Relaxed structures from a DFT study of the gas-phase ligand exchange Nb(CH3)3Cl2 + BH3 → NbH(CH3)3Cl + BH2Cl

They can include metastable forms and fragments. Learned potentials proposed many of the starting structures.

The reactants' complex (1 B, 3 C, 2 Cl, 12 H and 1 Nb atoms, singlet), relaxed in ωB97X-D3(BJ):
19
pbc="F F F"
Nb 0.033 -0.421 -0.294
C 2.401 0.438 0.837
H 3.099 1.157 0.381
H 2.457 -0.459 0.19
H 2.796 0.109 1.81
C -1.823 0.666 0.076
H -2.181 1.031 -0.901
H -2.576 -0.032 0.471
H -1.718 1.516 0.76
C -1.447 -1.526 -1.408
H -1.932 -0.935 -2.197
H -0.846 -2.325 -1.88
H -2.21 -1.992 -0.768
Cl 1.101 0.023 -2.275
Cl 0.411 -2.318 0.939
B 0.983 1.164 1.068
H 0.438 1.452 -0.06
H 0.109 0.318 1.487
H 0.903 2.135 1.763

An intermediate (1 B, 3 C, 2 Cl, 12 H and 1 Nb atoms, singlet), relaxed in ωB97X-D3(BJ):
19
pbc="F F F"
Nb -0.239 -0.027 0.269
C 1.627 -0.173 1.345
H 1.627 0.641 2.089
H 2.547 -0.119 0.748
H 1.604 -1.13 1.893
C -1.161 1.906 0.157
H -0.888 2.49 -0.733
H -2.254 1.749 0.164
H -0.882 2.458 1.07
C -1.212 -1.862 -0.266
H -2.3 -1.681 -0.223
H -0.95 -2.242 -1.263
H -0.952 -2.609 0.502
Cl -0.613 0.275 -2.379
Cl -1.239 -0.246 2.354
B 1.093 0.169 -1.634
H 1.07 -0.903 -0.973
H 2.027 0.239 -2.367
H 1.096 1.068 -0.752
